Relaxed structures: SrCoO6At

Films of SrCoO6At with (11-20) faces were cut to different thicknesses. Each has the bulk's composition, and bare surfaces. Indices refer to the conventional cell of the ordered crystal (P312). The in-plane lattice was held at the bulk's, and all atoms relaxed.

SrCoO6At (P312), relaxed in PBEsol:
{"group": "P312", "cell": {"a": 5.174, "c": 5.381}, "sites": [["At", "1f", "2/3", "1/3", 0.5], ["Co", "1d", "1/3", "2/3", 0.5], ["O", "6l", 0.0276, 0.3848, 0.7015], ["Sr", "1a", 0, 0, 0]]}

The (11-20) surface of SrCoO6At (P312), 5.2 Å film, relaxed in HSE06:
18
Lattice="5.4794 0 0 0 8.8719 0 0 0 17.7209" pbc="T T F"
O 4.52 6.115 6.697
O 3.737 2.54 6.907
At 3.186 7.402 7.166
O 4.373 0.115 7.405
O 1.923 0.358 7.794
Co 3.174 1.482 8.009
Sr 5.25 4.251 8.105
O 1.585 6.055 8.187
O 1.933 2.734 8.631
O 3.546 7.17 9.09
O 3.895 1.619 9.534
Sr 0.23 8.687 9.616
Co 2.306 5.918 9.712
O 3.556 4.794 9.927
O 1.106 4.551 10.316
At 2.293 2.966 10.554
O 1.743 6.976 10.814
O 0.96 1.679 11.024

The (11-20) surface of SrCoO6At (P312), 5.2 Å film, relaxed in PBEsol:
18
Lattice="5.3815 0 0 0 8.9614 0 0 0 17.7209" pbc="T T F"
O 4.508 6.19 6.669
O 3.734 2.578 6.943
At 3.14 7.487 7.137
O 4.347 0.139 7.446
O 1.88 0.338 7.804
Co 3.125 1.493 8.035
Sr 5.155 4.294 8.075
O 1.568 6.109 8.134
O 1.867 2.738 8.616
O 3.514 7.219 9.105
O 3.813 1.628 9.587
Sr 0.226 8.774 9.646
Co 2.257 5.974 9.686
O 3.501 4.819 9.917
O 1.035 4.62 10.275
At 2.241 3.006 10.584
O 1.648 7.059 10.778
O 0.874 1.709 11.052

The (11-20) surface of SrCoO6At (P312), 5.2 Å film, relaxed in r2SCAN:
18
Lattice="5.4538 0 0 0 8.9225 0 0 0 17.7209" pbc="T T F"
O 4.544 6.159 6.674
O 3.73 2.573 6.924
At 3.185 7.448 7.135
O 4.377 0.132 7.413
O 1.911 0.342 7.802
Co 3.155 1.491 8.024
Sr 5.227 4.264 8.09
O 1.582 6.088 8.159
O 1.897 2.733 8.636
O 3.557 7.194 9.085
O 3.872 1.626 9.562
Sr 0.227 8.725 9.631
Co 2.299 5.952 9.697
O 3.542 4.803 9.919
O 1.076 4.593 10.308
At 2.269 2.987 10.586
O 1.723 7.034 10.797
O 0.909 1.698 11.047
